Relaxed surfaces of CuBSe2 (I-42d)

Miller indices refer to the conventional cell with roughly a = 5.3 Å, c = 9.7 Å. A slab's termination, or an adsorbate's site, needn't be the most stable one. Unless it was free, the lattice is the bulk crystal's, which may come from another functional.

A (102) slab with O added as an adsorbate (10 B, 10 Cu, 1 O and 20 Se atoms, net moment 1.7 μB), relaxed in r2SCAN with the first 24 atoms held:
41
Lattice="5.2873 0 0 0 14.3304 0 0 0 21.6074" pbc="T T F"
Se 3.984 2.15 5.542
Se 4.247 5.392 5.819
Se 3.517 12.485 5.89
Se 3.888 8.617 6.173
Cu 4.739 0.102 6.376
B 4.876 3.594 6.441
Cu 4.927 10.718 6.425
B 4.993 7.03 6.689
Cu 2.809 1.533 7.592
Cu 2.736 5.089 7.696
Se 1.396 7.078 7.66
Se 1.537 10.568 7.749
B 2.664 12.384 7.7
Se 1.067 3.378 7.776
B 2.607 8.825 7.801
Se 1.296 13.99 7.881
Se 3.965 12.401 9.388
Se 4.21 1.472 9.554
B 0 3.264 9.554
Cu 0 6.846 9.554
Se 3.721 8.638 9.554
Cu 0 10.429 9.554
B 0 14.011 9.554
Se 3.965 4.874 9.719
Se 1.313 3.274 11.193
Se 1.508 6.707 11.348
Se 1.04 13.808 11.318
B 2.651 4.909 11.383
B 2.625 8.533 11.409
Se 1.435 10.236 11.419
Cu 2.698 1.324 11.476
Cu 2.999 12.161 11.563
Cu 4.817 2.831 12.69
Cu 4.88 6.582 12.702
B 4.79 13.639 12.65
Se 3.735 8.498 13.05
Se 3.534 4.737 13.185
B 0.671 10.503 13.327
Se 3.903 0.855 13.491
Se 4.354 11.934 13.504
O 1.119 10.014 14.374

A (102) slab with O added as an adsorbate (10 B, 10 Cu, 1 O and 20 Se atoms), relaxed in r2SCAN with the first 24 atoms held:
41
Lattice="5.2873 0 0 0 14.3304 0 0 0 21.6074" pbc="T T F"
Se 3.984 2.15 5.542
Se 4.247 5.392 5.819
Se 3.517 12.485 5.89
Se 3.888 8.617 6.173
Cu 4.739 0.102 6.376
B 4.876 3.594 6.441
Cu 4.927 10.718 6.425
B 4.993 7.03 6.689
Cu 2.809 1.533 7.592
Cu 2.736 5.089 7.696
Se 1.396 7.078 7.66
Se 1.537 10.568 7.749
B 2.664 12.384 7.7
Se 1.067 3.378 7.776
B 2.607 8.825 7.801
Se 1.296 13.99 7.881
Se 3.965 12.401 9.388
Se 4.21 1.472 9.554
B 0 3.264 9.554
Cu 0 6.846 9.554
Se 3.721 8.638 9.554
Cu 0 10.429 9.554
B 0 14.011 9.554
Se 3.965 4.874 9.719
Se 1.312 3.283 11.217
Se 1.513 10.173 11.242
B 2.663 4.914 11.411
Se 1.53 6.729 11.357
B 2.629 8.477 11.36
Cu 2.737 12.193 11.373
Se 0.959 13.835 11.401
Cu 2.781 1.372 11.517
Cu 4.785 2.938 12.713
Cu 4.939 6.628 12.707
B 4.721 13.739 12.762
O 0.822 10.42 12.997
B 4.776 10.408 13.039
Se 3.754 8.645 13.064
Se 3.519 4.844 13.216
Se 3.808 12.096 13.509
Se 3.949 0.959 13.592

A (102) slab with O added as an adsorbate (10 B, 10 Cu, 1 O and 20 Se atoms), relaxed in r2SCAN with the first 24 atoms held:
41
Lattice="5.2873 0 0 0 14.3304 0 0 0 21.6074" pbc="T T F"
Se 3.984 2.15 5.542
Se 4.247 5.392 5.819
Se 3.517 12.485 5.89
Se 3.888 8.617 6.173
Cu 4.739 0.102 6.376
B 4.876 3.594 6.441
Cu 4.927 10.718 6.425
B 4.993 7.03 6.689
Cu 2.809 1.533 7.592
Cu 2.736 5.089 7.696
Se 1.396 7.078 7.66
Se 1.537 10.568 7.749
B 2.664 12.384 7.7
Se 1.067 3.378 7.776
B 2.607 8.825 7.801
Se 1.296 13.99 7.881
Se 3.965 12.401 9.388
Se 4.21 1.472 9.554
B 0 3.264 9.554
Cu 0 6.846 9.554
Se 3.721 8.638 9.554
Cu 0 10.429 9.554
B 0 14.011 9.554
Se 3.965 4.874 9.719
Se 1.308 3.288 11.21
B 2.619 8.499 11.319
Cu 2.654 1.289 11.446
B 2.68 4.894 11.371
Se 1.539 6.733 11.355
Se 1.44 10.223 11.413
Cu 2.618 12.363 11.364
Se 0.89 13.913 11.418
B 5.009 10.313 12.365
Cu 4.928 6.569 12.695
Se 3.92 8.705 12.937
Se 4.413 12.061 12.913
O 3.432 0.934 13.206
Cu 0.019 3.407 13.201
Se 3.466 4.838 13.219
B 4.335 1.387 13.936
Se 0.381 1.991 15.047

A (102) slab with O added as an adsorbate (10 B, 10 Cu, 1 O and 20 Se atoms, net moment 1.8 μB), relaxed in r2SCAN with the first 24 atoms held:
41
Lattice="5.2873 0 0 0 14.3304 0 0 0 21.6074" pbc="T T F"
Se 3.984 2.15 5.542
Se 4.247 5.392 5.819
Se 3.517 12.485 5.89
Se 3.888 8.617 6.173
Cu 4.739 0.102 6.376
B 4.876 3.594 6.441
Cu 4.927 10.718 6.425
B 4.993 7.03 6.689
Cu 2.809 1.533 7.592
Cu 2.736 5.089 7.696
Se 1.396 7.078 7.66
Se 1.537 10.568 7.749
B 2.664 12.384 7.7
Se 1.067 3.378 7.776
B 2.607 8.825 7.801
Se 1.296 13.99 7.881
Se 3.965 12.401 9.388
Se 4.21 1.472 9.554
B 0 3.264 9.554
Cu 0 6.846 9.554
Se 3.721 8.638 9.554
Cu 0 10.429 9.554
B 0 14.011 9.554
Se 3.965 4.874 9.719
Se 1.321 3.288 11.195
B 2.601 8.483 11.324
Cu 2.635 1.264 11.391
B 2.683 4.891 11.363
Se 1.539 6.709 11.357
Cu 2.648 12.289 11.399
Se 0.944 13.901 11.362
Se 1.385 10.191 11.452
B 4.963 10.26 12.46
Cu 4.929 6.546 12.692
Se 3.877 8.635 12.956
Se 4.35 11.975 13.045
O 3.429 0.944 13.169
Cu 0.055 3.373 13.197
Se 3.49 4.792 13.205
B 4.348 1.357 13.897
Se 0.404 1.941 15.016

A (102) slab with CO added as an adsorbate (10 B, 1 C, 10 Cu, 1 O and 20 Se atoms), relaxed in r2SCAN with the first 24 atoms held:
42
Lattice="5.2873 0 0 0 14.3304 0 0 0 21.6074" pbc="T T F"
Se 3.984 2.15 5.542
Se 4.247 5.392 5.819
Se 3.517 12.485 5.89
Se 3.888 8.617 6.173
Cu 4.739 0.102 6.376
B 4.876 3.594 6.441
Cu 4.927 10.718 6.425
B 4.993 7.03 6.689
Cu 2.809 1.533 7.592
Cu 2.736 5.089 7.696
Se 1.396 7.078 7.66
Se 1.537 10.568 7.749
B 2.664 12.384 7.7
Se 1.067 3.378 7.776
B 2.607 8.825 7.801
Se 1.296 13.99 7.881
Se 3.965 12.401 9.388
Se 4.21 1.472 9.554
B 0 3.264 9.554
Cu 0 6.846 9.554
Se 3.721 8.638 9.554
Cu 0 10.429 9.554
B 0 14.011 9.554
Se 3.965 4.874 9.719
Se 1.303 3.29 11.233
B 2.606 8.421 11.302
Se 1.065 13.891 11.332
B 2.666 4.918 11.399
Se 1.495 6.701 11.369
Cu 2.73 12.177 11.407
Cu 2.809 1.417 11.518
Se 1.403 10.179 11.455
B 4.995 10.216 12.418
Cu 4.731 2.84 12.733
B 4.872 13.663 12.662
Se 3.906 8.61 12.909
Se 3.546 4.818 13.196
Cu 5.217 6.545 13.299
Se 4.242 11.86 13.279
Se 3.982 0.781 13.56
C 0.807 6.619 14.9
O 1.307 6.63 15.919

A (102) slab with CO added as an adsorbate (10 B, 1 C, 10 Cu, 1 O and 20 Se atoms), relaxed in r2SCAN with the first 24 atoms held:
42
Lattice="5.2873 0 0 0 14.3304 0 0 0 21.6074" pbc="T T F"
Se 3.984 2.15 5.542
Se 4.247 5.392 5.819
Se 3.517 12.485 5.89
Se 3.888 8.617 6.173
Cu 4.739 0.102 6.376
B 4.876 3.594 6.441
Cu 4.927 10.718 6.425
B 4.993 7.03 6.689
Cu 2.809 1.533 7.592
Cu 2.736 5.089 7.696
Se 1.396 7.078 7.66
Se 1.537 10.568 7.749
B 2.664 12.384 7.7
Se 1.067 3.378 7.776
B 2.607 8.825 7.801
Se 1.296 13.99 7.881
Se 3.965 12.401 9.388
Se 4.21 1.472 9.554
B 0 3.264 9.554
Cu 0 6.846 9.554
Se 3.721 8.638 9.554
Cu 0 10.429 9.554
B 0 14.011 9.554
Se 3.965 4.874 9.719
Se 1.289 3.298 11.233
B 2.608 8.451 11.311
Se 1.053 13.88 11.328
Cu 2.728 1.386 11.43
B 2.686 4.866 11.398
Se 1.551 6.7 11.364
Cu 2.742 12.184 11.415
Se 1.392 10.202 11.451
B 4.99 10.268 12.427
B 4.835 13.713 12.643
Cu 4.94 6.572 12.692
Se 3.89 8.672 12.938
Se 3.548 4.779 13.204
Cu 5.203 3.015 13.265
Se 4.237 11.912 13.3
Se 3.937 0.868 13.454
C 0.931 3.027 14.785
O 1.457 2.963 15.789

A (102) slab with CO added as an adsorbate (10 B, 1 C, 10 Cu, 1 O and 20 Se atoms), relaxed in r2SCAN with the first 24 atoms held:
42
Lattice="5.2873 0 0 0 14.3304 0 0 0 21.6074" pbc="T T F"
Se 3.984 2.15 5.542
Se 4.247 5.392 5.819
Se 3.517 12.485 5.89
Se 3.888 8.617 6.173
Cu 4.739 0.102 6.376
B 4.876 3.594 6.441
Cu 4.927 10.718 6.425
B 4.993 7.03 6.689
Cu 2.809 1.533 7.592
Cu 2.736 5.089 7.696
Se 1.396 7.078 7.66
Se 1.537 10.568 7.749
B 2.664 12.384 7.7
Se 1.067 3.378 7.776
B 2.607 8.825 7.801
Se 1.296 13.99 7.881
Se 3.965 12.401 9.388
Se 4.21 1.472 9.554
B 0 3.264 9.554
Cu 0 6.846 9.554
Se 3.721 8.638 9.554
Cu 0 10.429 9.554
B 0 14.011 9.554
Se 3.965 4.874 9.719
Se 1.294 3.284 11.218
B 2.625 8.5 11.335
Se 1.071 13.87 11.342
B 2.665 4.892 11.407
Se 1.553 6.718 11.366
Se 1.347 10.165 11.421
Cu 2.747 12.13 11.426
Cu 2.79 1.407 11.503
Cu 4.726 2.821 12.696
Cu 4.95 6.508 12.685
B 4.888 13.675 12.691
B 5.224 10.1 12.936
Se 3.842 8.552 13.031
Se 3.512 4.755 13.217
Se 4.191 11.923 13.35
Se 3.95 0.788 13.548
C 0.716 9.975 14.235
O 1.286 9.943 15.216

A (102) slab (10 B, 10 Cu and 20 Se atoms), relaxed in r2SCAN with the first 24 atoms held:
40
Lattice="5.2873 0 0 0 14.3304 0 0 0 21.6074" pbc="T T F"
Se 3.984 2.15 5.542
Se 4.247 5.392 5.819
Se 3.517 12.485 5.89
Se 3.888 8.617 6.173
Cu 4.739 0.102 6.376
B 4.876 3.594 6.441
Cu 4.927 10.718 6.425
B 4.993 7.03 6.689
Cu 2.809 1.533 7.592
Cu 2.736 5.089 7.696
Se 1.396 7.078 7.66
Se 1.537 10.568 7.749
B 2.664 12.384 7.7
Se 1.067 3.378 7.776
B 2.607 8.825 7.801
Se 1.296 13.99 7.881
Se 3.965 12.401 9.388
Se 4.21 1.472 9.554
B 0 3.264 9.554
Cu 0 6.846 9.554
Se 3.721 8.638 9.554
Cu 0 10.429 9.554
B 0 14.011 9.554
Se 3.965 4.874 9.719
Se 1.297 3.288 11.226
B 2.607 8.456 11.305
Se 1.066 13.899 11.332
B 2.665 4.895 11.405
Se 1.54 6.711 11.354
Se 1.397 10.2 11.448
Cu 2.736 12.19 11.413
Cu 2.811 1.417 11.517
B 4.994 10.247 12.42
Cu 4.739 2.845 12.728
Cu 4.927 6.561 12.663
B 4.874 13.682 12.667
Se 3.888 8.66 12.933
Se 3.519 4.794 13.213
Se 4.246 11.885 13.289
Se 3.983 0.796 13.564

A (102) slab (10 B, 10 Cu and 20 Se atoms), relaxed in HSE06+D4 with the first 24 atoms held:
40
Lattice="5.2873 0 0 0 14.3304 0 0 0 21.6074" pbc="T T F"
Se 3.984 2.15 5.542
Se 4.247 5.392 5.819
Se 3.517 12.485 5.89
Se 3.888 8.617 6.173
Cu 4.739 0.102 6.376
B 4.876 3.594 6.441
Cu 4.927 10.718 6.425
B 4.993 7.03 6.689
Cu 2.809 1.533 7.592
Cu 2.736 5.089 7.696
Se 1.396 7.078 7.66
Se 1.537 10.568 7.749
B 2.664 12.384 7.7
Se 1.067 3.378 7.776
B 2.607 8.825 7.801
Se 1.296 13.99 7.881
Se 3.965 12.401 9.388
Se 4.21 1.472 9.554
B 0 3.264 9.554
Cu 0 6.846 9.554
Se 3.721 8.638 9.554
Cu 0 10.429 9.554
B 0 14.011 9.554
Se 3.965 4.874 9.719
Se 1.297 3.291 11.176
Se 1.571 6.682 11.325
B 2.617 8.418 11.273
Se 1.053 13.859 11.296
B 2.667 4.876 11.362
Se 1.419 10.14 11.436
Cu 2.717 12.149 11.38
Cu 2.75 1.375 11.463
B 5.017 10.193 12.37
B 4.88 13.62 12.625
Cu 4.768 2.795 12.708
Cu 4.953 6.482 12.66
Se 3.902 8.619 12.877
Se 3.488 4.734 13.172
Se 4.276 11.821 13.24
Se 3.962 0.714 13.498

A (102) slab with CO added as an adsorbate (10 B, 1 C, 10 Cu, 1 O and 20 Se atoms), relaxed in HSE06+D4 with the first 24 atoms held:
42
Lattice="5.2873 0 0 0 14.3304 0 0 0 21.6074" pbc="T T F"
Se 3.984 2.15 5.542
Se 4.247 5.392 5.819
Se 3.517 12.485 5.89
Se 3.888 8.617 6.173
Cu 4.739 0.102 6.376
B 4.876 3.594 6.441
Cu 4.927 10.718 6.425
B 4.993 7.03 6.689
Cu 2.809 1.533 7.592
Cu 2.736 5.089 7.696
Se 1.396 7.078 7.66
Se 1.537 10.568 7.749
B 2.664 12.384 7.7
Se 1.067 3.378 7.776
B 2.607 8.825 7.801
Se 1.296 13.99 7.881
Se 3.965 12.401 9.388
Se 4.21 1.472 9.554
B 0 3.264 9.554
Cu 0 6.846 9.554
Se 3.721 8.638 9.554
Cu 0 10.429 9.554
B 0 14.011 9.554
Se 3.965 4.874 9.719
Se 1.302 3.294 11.183
Se 1.529 6.675 11.332
B 2.616 8.389 11.268
Se 1.051 13.854 11.297
B 2.666 4.901 11.353
Se 1.425 10.123 11.445
Cu 2.71 12.139 11.374
Cu 2.75 1.376 11.465
B 5.016 10.168 12.368
B 4.876 13.605 12.622
Cu 4.759 2.793 12.711
Se 3.919 8.573 12.852
Se 3.513 4.762 13.151
Cu 5.204 6.47 13.219
Se 4.27 11.801 13.233
Se 3.963 0.704 13.498
C 0.874 6.597 14.821
O 1.44 6.677 15.791

A (102) slab with CO added as an adsorbate (10 B, 1 C, 10 Cu, 1 O and 20 Se atoms), relaxed in HSE06+D4 with the first 24 atoms held:
42
Lattice="5.2873 0 0 0 14.3304 0 0 0 21.6074" pbc="T T F"
Se 3.984 2.15 5.542
Se 4.247 5.392 5.819
Se 3.517 12.485 5.89
Se 3.888 8.617 6.173
Cu 4.739 0.102 6.376
B 4.876 3.594 6.441
Cu 4.927 10.718 6.425
B 4.993 7.03 6.689
Cu 2.809 1.533 7.592
Cu 2.736 5.089 7.696
Se 1.396 7.078 7.66
Se 1.537 10.568 7.749
B 2.664 12.384 7.7
Se 1.067 3.378 7.776
B 2.607 8.825 7.801
Se 1.296 13.99 7.881
Se 3.965 12.401 9.388
Se 4.21 1.472 9.554
B 0 3.264 9.554
Cu 0 6.846 9.554
Se 3.721 8.638 9.554
Cu 0 10.429 9.554
B 0 14.011 9.554
Se 3.965 4.874 9.719
Se 1.306 3.291 11.173
Se 1.128 13.895 11.248
Se 1.563 6.68 11.324
B 2.612 8.412 11.273
Cu 2.667 12.119 11.328
B 2.661 4.88 11.357
Se 1.398 10.121 11.441
Cu 2.784 1.386 11.489
B 5.006 10.18 12.393
Cu 4.809 2.849 12.734
Cu 4.953 6.488 12.672
Se 3.878 8.618 12.892
B 5.246 13.648 12.879
Se 3.475 4.748 13.173
Se 4.23 11.831 13.152
Se 3.995 0.796 13.51
C 0.857 13.611 14.126
O 1.385 13.56 15.119
